Relaxed structures: amorphous Al45Si32Ba23 oxide

A learned potential made each cell by melting and quenching, and DFT then relaxed it at 0 K.

A cell of the glass, with its volume free (Al18Ba9O62Si13), relaxed in r2SCAN+rVV10:
102
Lattice="11.6582 0 0 0 11.6582 0 0 0 11.6582" pbc="T T T"
O 6.109 4.194 0.129
O 4.421 8.611 0.079
O 10.467 7.544 0.206
O 8.218 9.365 0.374
O 3.981 5.991 0.452
O 6.567 6.984 0.672
Si 2.375 5.938 0.843
O 7.139 0.234 0.898
Al 9.854 6.099 0.933
O 10.607 10.439 0.931
O 4.377 11.103 0.946
Ba 1.665 11.349 0.872
Ba 8.966 2.553 1.012
Al 5.451 0.807 1.092
Al 4.853 7.344 1.115
O 10.486 4.594 1.435
O 1.997 7.409 1.401
Al 7.667 8.102 1.592
O 2.202 4.751 1.907
O 8.821 6.9 2.209
O 5.034 1.773 2.486
Si 10.765 10.173 2.527
Ba 4.667 4.456 2.639
O 6.599 8.843 2.728
O 0.626 9.599 2.669
O 4.625 7.211 2.835
Al 1.203 7.929 2.846
O 2.706 0.518 3.19
O 11.504 6.89 3.198
O 9.689 9.192 3.195
O 10.869 11.619 3.262
O 9.644 2.293 3.495
Ba 0.182 4.254 3.479
Al 9.922 7.476 3.539
Si 3.995 1.317 3.668
Si 5.629 8.069 3.801
Si 10.084 0.998 4.304
O 2.177 8.253 4.263
O 3.525 2.713 4.436
O 6.515 6.93 4.578
O 4.937 0.526 4.746
O 4.977 9.038 4.901
Ba 1.487 10.856 5.041
O 8.964 0.121 5.079
O 9.412 7.004 5.132
O 11.294 1.363 5.348
Al 7.819 7.39 5.573
O 1.633 6.168 5.727
Si 1.758 7.787 5.753
Al 2.984 2.649 6.103
O 1.239 3.566 6.231
O 0.419 8.548 6.238
Si 5.191 0.414 6.336
O 7.718 9.08 6.268
Al 8.158 10.828 6.257
Al 4.412 9.19 6.533
O 6.736 0.129 6.718
O 2.079 1.267 6.733
Al 0.468 2.023 6.708
O 2.935 8.288 6.789
Al 2 5.002 6.915
O 4.206 10.916 6.895
O 4.727 1.912 6.956
O 3.572 4.163 6.96
O 6.516 4.296 7.345
O 7.543 6.778 7.272
Al 5.02 3.527 7.734
O 9.181 10.929 7.73
Ba 10.554 7.39 7.75
Al 7.015 8.435 7.834
O 5.336 8.534 7.868
O 11.197 1.936 8.134
Ba 8.579 1.965 8.13
Si 7.314 5.41 8.201
O 1.673 5.82 8.428
O 8.794 4.837 8.514
O 8.111 8.902 9.046
Si 9.074 10.207 9.163
Ba 3.058 1.075 9.303
O 4.797 3.403 9.436
Ba 3.458 7.638 9.447
O 6.546 5.957 9.522
O 1.246 3.528 9.64
Si 1.001 5.102 9.749
O 11.101 5.538 9.678
Al -0.001 2.261 9.809
O 10.405 9.59 9.843
Al 9.668 4.615 10.037
O 7.275 2.611 10.112
O 3.356 10.379 10.248
O 8.444 11.277 10.261
O 10.135 2.973 10.359
O 0.861 1.032 10.637
Si 5.828 3.003 10.658
O 6.051 10.358 10.715
O 1.691 5.814 11.017
Al 6.929 5.652 11.221
O 8.685 5.411 11.299
Si 4.531 10.146 11.306
O 5.023 1.791 11.381
Al 10.074 9.15 11.531
Si 7.442 10.748 11.452

A cell of the glass, with its volume free (Al18Ba9O62Si13), relaxed in r2SCAN+rVV10:
102
Lattice="11.53 0 0 0 11.53 0 0 0 11.53" pbc="T T T"
O 9.15 4.356 0.099
O 2.756 4.29 0.177
O 0.306 11.481 0.181
O 0.161 8.709 0.312
O 2.135 6.865 0.41
Al 10.794 4.624 0.539
Si 10.891 10.111 0.515
O 6.793 7.673 0.618
Si 7.676 4.163 0.681
Al 1.886 2.973 0.87
O 4.307 8.601 0.88
Al 4.414 0.952 1.095
Al 5.21 7.162 1.127
O 2.668 1.391 1.165
O 11.466 3.043 1.239
Al 0.737 7.33 1.324
O 2.322 10.253 1.411
Al 1.503 0.181 1.53
O 7.548 2.749 1.484
O 11.11 6.041 1.5
O 7.432 5.309 1.801
O 5.016 2.37 1.859
Al 3.84 9.729 2.067
O 10.515 10.212 2.05
Ba 8.933 7.482 2.155
O 4.916 11.14 2.262
Si 6.398 2.537 2.644
O 5.02 6.277 2.646
O 0.46 0.857 2.819
Si 0.256 2.553 2.823
O 1.735 3.257 2.762
O 1.333 7.608 2.966
Al 6.441 5.429 3.244
O 6.852 1.253 3.5
O 3.457 9.176 3.648
Al 11.083 10.897 3.567
O 6.224 3.757 3.723
Al 5.91 11.341 3.767
O 10.681 2.855 3.895
Ba 2.78 5.348 3.916
Si 1.955 8.725 4
O 0.867 9.912 4.195
O 9.453 8.759 4.279
O 7.13 10.172 4.284
O 9.627 11.395 4.354
O 7.36 6.285 4.459
Si 8.701 10.104 4.71
O 4.921 0.295 5.118
O 9.672 5.103 5.163
Al 10.641 3.68 5.424
O 2.207 7.852 5.395
O 0.827 4.11 5.618
Si 8.233 5.673 5.727
Ba 7.047 2.199 6.058
Ba 11.012 7.66 6.185
O 8.751 10.126 6.392
O 7.429 4.555 6.547
O 4.428 9.654 6.568
Si 4.415 11.297 6.56
O 11.441 10.893 6.717
O 10.098 2.669 6.803
O 8.631 6.872 6.765
Al 3.148 8.467 6.781
O 2.87 0.218 6.907
O 2.705 5.257 6.942
Si 1.184 4.601 7.122
Ba 6.666 8.364 7.184
Si 10.003 10.58 7.354
Al 1.481 10.845 7.533
O 5.408 0.439 7.685
O 0.024 5.547 7.658
O 4.105 7.245 7.664
O 1.939 9.172 7.796
O 9.411 0.348 8.132
Si 9.651 1.971 8.196
O 1.498 3.402 8.19
Si 3.576 5.816 8.209
O 10.188 9.323 8.367
O 8.273 2.532 8.747
O 4.671 4.74 8.761
Ba 9.088 5.249 8.927
Ba 3.649 1.902 9.043
O 1.368 11.457 9.173
O 10.872 2.066 9.348
O 6.65 6.631 9.423
O 2.625 6.057 9.539
Al 0.557 3.443 9.635
O 7.51 9.318 9.607
Al 9.287 9.09 9.822
Ba 7.099 0.404 10.024
Al 5.715 5.334 10.068
Al 0.457 0.903 10.215
Ba 2.566 9.157 10.445
O 11.504 4.757 10.499
O 9.108 7.512 10.528
Al 7.349 7.774 10.532
O 1.416 2.307 10.701
O 6.652 4.196 10.948
O 4.781 0.613 10.977
O 9.7 10.324 10.99
Si 2.939 5.761 11.132
O 4.571 6.093 11.27

A cell of the glass, with its volume free (Al18Ba9O60Si12), relaxed in r2SCAN+rVV10:
99
Lattice="11.3182 0 0 0 11.3182 0 0 0 11.3182" pbc="T T T"
Si 7.669 0.399 0.02
O 0.254 0.495 0.09
Al 0.518 9.877 0.153
O 1.437 8.273 0.362
Al 9.104 7.994 0.469
O 10.26 9.35 0.74
Al 2.159 3.265 0.865
O 0.461 3.609 0.991
O 5.417 5.485 0.958
Ba 5.46 8.946 0.998
O 9.307 6.451 1.19
O 8.264 0.324 1.531
Si 0.908 0.875 1.515
O 2.297 1.681 1.637
O 7.94 8.744 1.618
O 3.334 6.87 1.718
Si 1.736 7.369 1.655
O 1.398 10.562 1.722
O 3.273 4.189 1.836
Al 9.042 10.113 1.913
Si 4.187 5.484 2.017
O 0.842 6.139 2.079
Al 0.116 4.555 2.409
O 11.23 1.228 2.711
Si 8.979 6.049 2.698
O 9.73 4.602 2.876
O 3.706 10.253 2.95
O 1.743 8.388 2.996
O 7.427 5.945 3.136
Si 2.117 9.962 3.065
O 9.805 10.277 3.469
O 4.73 5.51 3.556
O 0.935 3.906 3.803
O 9.729 7.082 3.765
O 5.301 8.097 3.883
Al 10.995 0.095 3.994
O 5.881 1.705 4.018
Ba 3.421 2.536 4.029
Al 6.126 6.554 4.092
Ba 8.386 2.779 4.315
Al 4.601 9.614 4.326
O 1.341 10.695 4.308
Ba 2.702 6.831 4.868
O 5.835 10.517 5.134
Si 10 6.641 5.301
Si 5.993 0.845 5.363
Al 0.628 4.332 5.437
O 10.493 0.811 5.467
O 3.251 9.387 5.458
O 9.007 5.363 5.612
O 0.201 6.061 5.562
Ba 8.631 9.977 5.707
O 6.617 6.587 5.809
O 2.358 4.436 5.909
O 7.439 1.008 6.067
Al 2.012 10.526 6.18
O 1.97 1.12 6.295
O 4.759 1.301 6.344
O 9.72 7.794 6.349
O 7.025 3.98 6.424
Si 7.606 5.451 6.477
Al 0.217 1.616 6.628
O 11.192 3.303 6.568
O 0.6 9.859 6.975
Ba 5.124 8.737 7.332
Si 2.866 4.608 7.415
O 4.003 5.808 7.444
Al 3.435 1.221 7.469
O 3.04 10.772 7.765
O 3.327 3.126 7.913
O 8.104 5.892 8.011
O 11.255 1.047 8.257
Ba 6.957 2.269 8.252
Ba 11.242 7.447 8.277
O 9.441 10.098 8.315
Al 11.101 10.649 8.331
O 1.862 5.344 8.516
O 2.649 8.11 8.465
O 6.385 10.791 8.602
O 7.203 8.294 8.691
Al 3.164 6.535 8.88
O 4.356 1.33 9.137
Al 2.584 9.727 9.142
Al 7.879 9.92 9.062
Si 7.841 6.914 9.244
Al 3.874 2.946 9.637
O 0.857 9.923 9.67
Al 5.161 11.233 9.83
O 5.232 3.998 9.987
O 9.149 7.414 10.067
Ba 10.689 2.643 10.169
O 4.254 6.498 10.201
O 4.005 9.954 10.159
O 6.846 6.147 10.269
O 8.292 1.562 10.408
O 2.471 3.139 10.525
Si 5.423 5.47 10.644
O 7.997 10.196 10.744
O 6.006 0.368 11.296

A cell of the glass, with its volume free (Al18Ba9O62Si13), relaxed in r2SCAN+rVV10:
102
Lattice="11.4678 0 0 0 11.4678 0 0 0 11.4678" pbc="T T T"
Si 1.595 1.278 0.132
O 0.382 0.206 0.268
O 3.555 4.192 0.446
O 6.027 5.398 0.379
O 3.348 9.339 0.39
O 7.847 2.182 0.622
O 8.538 5.001 0.815
Ba 1.141 4.493 1.097
O 1.623 7.441 1.077
O 10.447 6.582 1.498
O 10.809 9.375 1.496
O 2.177 1.613 1.686
Al 11.017 11.109 1.689
Al 0.081 7.867 1.915
Al 8.932 1.938 1.989
Ba 5.259 3.093 2.013
O 9.441 0.26 2.061
O 10.369 2.921 2.055
Si 9.063 5.94 2.067
Ba 7.706 9.8 2.082
O 7.942 7.07 2.469
O 0.641 11.44 3.083
Si 1.61 1.261 3.169
O 7.713 2.204 3.263
O 9.355 5.017 3.359
Al 10.629 3.714 3.568
O 3.204 4.391 3.641
O 5.688 5.63 3.616
O 0.457 7.779 3.627
O 0.911 2.622 3.732
Al 6.689 7.042 3.752
O 5.726 8.515 3.763
Ba 3.175 7.827 3.852
O 0.405 4.99 4.009
O 2.867 1.099 4.188
O 6.676 11.066 4.281
Al 7.645 1.016 4.511
Al 1.772 3.934 4.506
Al 4.538 4.89 4.672
Al 0.061 6.529 4.821
Al 5.576 9.855 4.933
O 3.788 10.274 4.897
O 9.251 0.564 5.111
O 10.19 3.039 5.125
Ba 11.176 9.886 5.074
O 5.33 3.497 5.312
O 7.502 6.928 5.293
O 8.87 9.199 5.435
Si 3.45 0.291 5.485
Ba 8.007 4.408 5.515
O 10.087 6.847 5.722
O 4.841 0.978 5.917
Si 10.203 1.626 5.889
O 3.9 5.994 5.864
O 1.427 6.715 5.911
O 0.115 0.798 6.038
O 7.179 1.856 6.035
Si 8.723 7.716 6.018
O 2.039 4.122 6.217
Si 5.651 2.29 6.327
Si 2.463 5.675 6.608
O 5.708 9.52 6.618
O 2.604 0.51 6.83
Ba 7.853 10.863 7.224
O 9.662 1.979 7.4
Al 1.012 0.254 7.452
O 8.427 7.786 7.64
O 7.058 5.224 7.759
O 0.971 10.006 7.755
O 5.444 2.772 7.868
O 3.416 8.121 7.868
O 2.631 5.654 8.207
Al 5.047 9.172 8.209
Al 7.243 6.812 8.498
Al 2.28 9.229 8.606
O 0.446 1.406 8.659
Al 6.133 4.142 8.697
O 5.628 7.493 8.699
Si 10.281 1.339 8.803
Al 4.003 6.676 8.785
O 9.868 11.263 8.83
Ba 2.698 2.931 8.906
O 6.337 10.097 9.115
O 3.733 10.133 9.186
O 4.804 5.035 9.422
O 7.171 1.032 9.805
O 9.543 2.246 9.964
O 7.276 3.753 10.143
O 7.863 6.404 10.111
O 1.538 8.505 10.067
Ba 10.283 9.249 10.164
Si 6.788 10.951 10.405
Si 8.015 2.225 10.515
O 3.538 6.901 10.678
O 2.879 0.664 10.82
O 1.202 2.679 10.942
Al 3.89 10.709 10.86
Si 7.458 5.244 11.125
Al 4.439 5.391 11.129
O 8.062 10.283 11.107
Si 2.501 8.082 11.313
O 5.513 11.124 11.409

A cell of the glass, with its volume free (Al18Ba10O63Si13), relaxed in r2SCAN+rVV10:
104
Lattice="11.4247 0 0 0 11.4247 0 0 0 11.4247" pbc="T T T"
Al 9.359 8.761 0.002
O 2.316 2.267 0.205
O 8.019 7.688 0.252
O 3.971 9.8 0.258
Al 7.876 0.117 0.54
O 3.68 6.909 0.514
O 4.094 4.316 0.824
Si 4.815 5.771 0.792
O 1.577 8.836 1.032
O 6.765 10.457 1.199
O 10.368 8.664 1.427
Al 10.721 0.978 1.451
Al 2.784 3.338 1.462
Al 3.202 8.233 1.563
Al 5.136 10.287 1.555
O 9.033 0.747 1.656
O 1.369 4.265 1.927
Si 0.326 9.35 1.917
O 0.255 10.965 1.865
O 5.53 6.052 2.249
O 4.49 0.252 2.364
Ba 8.546 6.152 2.379
O 4.733 8.784 2.381
O 11.27 2.145 2.644
O 3.394 2.538 2.914
Si 0.243 3.713 3.016
O 2.654 7.398 3.033
Si 4.718 1.613 3.173
O 6.104 2.339 3.177
O 10.347 4.617 3.175
Al 5.454 7.472 3.306
O 7.135 7.999 3.477
O 0.51 8.998 3.532
Ba 8.242 1.369 3.958
O 8.893 9.98 3.995
Al 2.224 8.563 4.237
Ba 3.373 4.893 4.29
O 3.064 10.091 4.257
Ba 1.507 0.849 4.382
O 1.01 3.625 4.446
Si 7.492 9.264 4.421
Al 10.437 9.298 4.522
O 6.268 10.314 4.48
O 4.408 1.025 4.817
O 9.963 7.623 4.827
O 4.862 7.029 4.857
Al 4.588 10.58 4.922
O 11.233 10.298 5.69
O 2.398 7.915 5.839
O 8.286 5.867 5.905
O 7.733 8.58 5.941
O 4.887 3.418 5.97
Ba 10.955 5.088 5.953
Si 8.845 7.356 6.009
Si 4.975 1.872 6.21
O 9.042 0.461 6.275
Al 4 7.336 6.346
O 6.454 1.269 6.411
O 0.276 1.475 6.697
O 4.55 10.343 6.658
Al 10.639 0.053 6.839
O 3.502 5.697 6.896
O 1.744 3.681 7.176
Al 7.634 0.383 7.251
O 9.753 7.557 7.349
O 4.01 1.321 7.438
Ba 6.237 5.142 7.423
O 5.266 7.783 7.443
Ba 0.835 8.615 7.694
O 2.082 10.888 7.739
Si 3.64 11.134 7.736
Si 0.724 2.56 7.803
Si 2.395 5.06 7.926
O 1.113 6.041 8.085
O 10.721 3.362 8.157
Al 6.497 8.714 8.183
O 7.51 10.211 8.158
O 10.519 10.759 8.448
O 8.323 1.033 8.796
O 6.64 3.088 8.975
Al 9.327 7.146 8.983
O 7.56 7.447 8.974
O 1.343 1.974 9.167
O 9.558 5.471 9.232
Al 8.954 10.795 9.183
O 3.054 4.676 9.334
O 4.23 10.844 9.274
Si 10.159 4.039 9.563
O 2.827 8.606 9.622
Si 7.721 2.243 9.78
O 5.655 8.729 9.92
Ba 4.324 2.537 9.963
O 10.28 8.149 10.049
Si 4.135 9.383 10.105
O 9.002 3.135 10.233
Ba 1.245 10.864 10.336
O 0.003 4.079 10.581
Al 6.717 7.399 10.584
Al 0.832 2.538 10.774
Ba 1.42 6.364 10.76
O 8.872 10.412 10.878
O 7.122 1.409 11.027
O 5.919 5.924 11.026
O 11.152 1.31 11.248

A cell of the glass, with its volume free (Al18Ba9O62Si13), relaxed in r2SCAN+rVV10:
102
Lattice="11.4099 0 0 0 11.4099 0 0 0 11.4099" pbc="T T T"
O 4.637 2.737 0.016
Ba 8.025 5.73 0.198
Si 2.037 7.993 0.229
Ba 6.283 11.367 0.246
O 10.709 2.114 0.661
O 3.496 4.942 0.697
O 10.185 8.087 0.831
O 4.019 10.795 0.845
Al 9.651 0.67 0.905
O 1.837 9.435 0.914
O 0.891 4.504 1.019
O 10.503 10.639 1.208
O 1.938 6.911 1.457
Si 2.198 5.299 1.577
Al 5.151 3.003 1.706
O 6.215 4.346 1.747
O 8.08 9.366 1.701
Si 9.709 9.357 1.769
Si 2.81 10.433 1.81
Al 11.271 3.342 1.872
O 6.611 6.943 2.099
O 2.094 0.456 2.195
O 6.24 1.718 2.158
O 8.602 0.711 2.264
O 9.91 4.318 2.363
O 3.731 2.896 2.804
Al 6.99 8.455 2.842
Al 6.372 5.494 3.018
O 0.767 2.488 3.108
Si 7.447 1.407 3.179
O 2.273 5.119 3.179
Al 2.399 1.795 3.342
O 10.251 9.158 3.299
O 2.855 9.685 3.262
O 5.619 9.313 3.408
Ba 11.356 6.582 3.524
Al 8.954 4.087 3.814
O 8.29 2.502 4.002
O 7.742 5.272 4.067
O 6.778 0.388 4.247
Al 3.403 4.201 4.153
O 5.026 5.046 4.172
Ba 10.815 0.579 4.306
O 7.926 8.109 4.304
O 2.745 0.477 4.803
Al 9.252 9.063 4.758
Si 2.586 10.193 4.767
O 2.804 2.798 5.091
O 10.159 4.484 5.059
Al 5.289 9.007 5.058
O 1.072 9.892 5.253
O 8.83 10.639 5.41
O 5.266 7.313 5.496
Si 7.276 11.152 5.632
Si 4.836 5.799 5.662
O 1.216 7.042 5.707
O 3.722 9.6 5.726
O 3.273 5.293 5.768
O 10.191 8.245 5.954
Si 3.09 1.566 6.141
O 6.389 9.89 6.149
Al 0.489 8.514 6.248
Ba 8.176 6.418 6.342
O 10.846 2.226 6.436
Si 10.605 3.844 6.483
Al 1.851 5.794 6.73
O 7.353 0.807 6.831
O 4.535 1.436 6.82
O 5.704 5.119 6.829
O 0.574 4.579 6.957
O 1.939 1.298 7.219
O 9.4 4.19 7.529
Al 0.28 1.39 7.757
Al 6.03 1.413 7.873
O 0.905 8.828 7.887
O 11.021 11.164 7.926
O 2.33 6.176 8.357
Ba 4.016 9.835 8.381
O 6.77 2.845 8.512
Al 5.762 5.615 8.512
O 5.039 7.24 8.553
Ba 8.469 10.6 8.556
Al 8.112 3.902 8.738
Si 0.441 10.048 8.823
O 5.894 0.077 9.05
O 7.401 5.501 8.978
O 11.322 2.135 9.295
Al 3.623 6.654 9.384
O 1.722 10.674 9.526
Ba 0.289 4.952 9.607
O 4.589 5.083 9.796
O 9.76 6.92 9.928
O 10.644 9.484 9.865
O 2.479 3.527 10.069
O 9.086 3.669 10.198
Al 9.969 2.215 10.378
Si 10.631 8.024 10.638
O 8.979 0.777 10.691
O 0.783 7.571 10.685
O 3.314 7.765 10.689
Si 3.813 3.991 10.777
Ba 2.034 1.221 11.006
